Relaxed surfaces of SiSc4S2 (R-3m)

Miller indices refer to the conventional cell with roughly a = 3.7 Å, c = 34.5 Å. A slab's termination, or an adsorbate's site, needn't be the most stable one. Unless it was free, the lattice is the bulk crystal's, which may come from another functional.

A (0 1 -1 11) slab (10 S, 20 Sc and 5 Si atoms, net moment 8.1 μB), relaxed in r2SCAN+rVV10:
35
Lattice="3.6448 0 0 1.8224 16.6951 0 0 0 26.0161" pbc="T T F"
S 3.645 7.755 7.635
Sc 1.822 6.023 7.759
Si 3.645 11.693 7.994
Sc 1.822 9.694 8.051
Sc 1.822 13.492 8.746
S 3.645 15.368 8.982
Sc 3.645 0.259 9.84
Sc 3.645 3.628 10.075
S 1.822 5.468 10.158
Sc 3.645 7.415 10.394
Si 1.822 9.309 10.591
Sc 3.645 11.204 10.811
S 1.822 13.088 11.263
Sc 3.645 14.935 11.662
Sc 1.822 1.591 12.194
S 3.645 3.382 12.587
Sc 1.822 5.248 12.799
Si 3.645 7.132 13.008
Sc 1.822 9.016 13.217
S 3.645 10.882 13.429
Sc 1.822 12.673 13.823
Sc 1.822 16.024 14.354
S 1.822 1.176 14.754
Sc 3.645 3.06 15.205
Si 1.822 4.955 15.425
Sc 3.645 6.849 15.622
S 1.822 8.796 15.858
Sc 3.645 10.636 15.941
Sc 3.645 14.005 16.177
S 1.822 15.591 17.034
Sc 1.822 0.772 17.27
Si 3.645 2.571 18.022
Sc 1.822 4.571 17.966
Sc 1.822 8.241 18.257
S 3.645 6.509 18.381

A (0 1 -1 14) slab (12 S, 24 Sc and 6 Si atoms, net moment 11.4 μB), relaxed in r2SCAN+rVV10 with the first 18 atoms held:
42
Lattice="3.6448 0 0 0 19.0198 0 0 0 28.2262" pbc="T T F"
Sc 1.822 5.642 11.69
S 1.822 16.735 11.965
S 0 7.472 12.267
Sc 0 18.565 12.543
Sc 1.822 9.256 12.789
Si 1.822 1.371 13.115
Sc 1.822 12.506 13.441
Sc 0 3.197 13.687
S 0 14.291 13.962
S 1.822 5.027 14.264
Sc 1.822 16.12 14.539
Sc 0 6.812 14.786
Si 0 17.946 15.112
Sc 0 10.061 15.437
Sc 1.822 0.753 15.684
S 1.822 11.846 15.959
S 0 2.582 16.261
Sc 0 13.676 16.536
Sc 0 0.945 7.716
S 1.822 2.689 7.89
Sc 0 4.51 8.626
Si 1.822 6.45 8.868
Sc 1.822 17.501 9.52
Sc 0 8.124 9.796
S 0 0.196 10.054
S 1.822 9.947 10.147
Sc 1.822 2.035 10.572
Sc 0 11.481 11.028
Si 0 3.848 11.119
Sc 0 14.928 11.527
Sc 1.822 4.389 16.699
Si 1.822 15.469 17.107
Sc 1.822 7.837 17.198
Sc 0 17.283 17.654
S 0 9.37 18.079
S 1.822 0.102 18.172
Sc 1.822 11.194 18.43
Sc 0 1.817 18.706
Si 0 12.868 19.358
Sc 1.822 14.807 19.6
S 0 16.629 20.336
Sc 1.822 18.372 20.51

A (0 1 -1 17) slab (12 S, 24 Sc and 6 Si atoms, net moment 13.5 μB), relaxed in r2SCAN+rVV10 with the first 20 atoms held:
42
Lattice="3.6448 0 0 1.8224 21.557 0 0 0 28.0447" pbc="T T F"
S 1.822 13.995 11.659
Sc 1.822 6.472 11.786
Sc 3.645 0.356 12.118
Sc 3.645 15.764 12.403
Sc 1.822 9.647 12.735
S 1.822 2.124 12.863
Si 1.822 17.529 13.141
S 3.645 11.376 13.42
Sc 3.645 3.853 13.547
Sc 3.645 19.294 13.88
Sc 1.822 13.145 14.164
Sc 3.645 7.028 14.497
S 1.822 21.062 14.624
Si 3.645 14.91 14.903
S 1.822 8.757 15.182
Sc 1.822 1.234 15.309
Sc 1.822 16.675 15.642
Sc 3.645 10.526 15.926
Sc 1.822 4.409 16.259
S 3.645 18.443 16.386
Sc 3.645 17.634 7.733
S 1.822 19.353 8.071
Sc 3.645 21.103 8.978
Sc 1.822 14.994 9.297
Si 3.645 1.461 9.4
S 3.645 16.654 9.986
Sc 1.822 3.048 10.478
Sc 1.822 18.434 10.676
S 3.645 4.862 10.99
Sc 3.645 12.321 11.055
Si 3.645 20.186 11.388
Si 1.822 12.252 16.656
Sc 1.822 20.118 16.99
S 3.645 6.02 17.055
Sc 3.645 14.004 17.369
Sc 1.822 7.833 17.567
S 1.822 15.785 18.059
Si 3.645 9.421 18.645
Sc 3.645 17.445 18.748
Sc 1.822 11.335 19.067
S 3.645 13.086 19.974
Sc 1.822 14.805 20.311
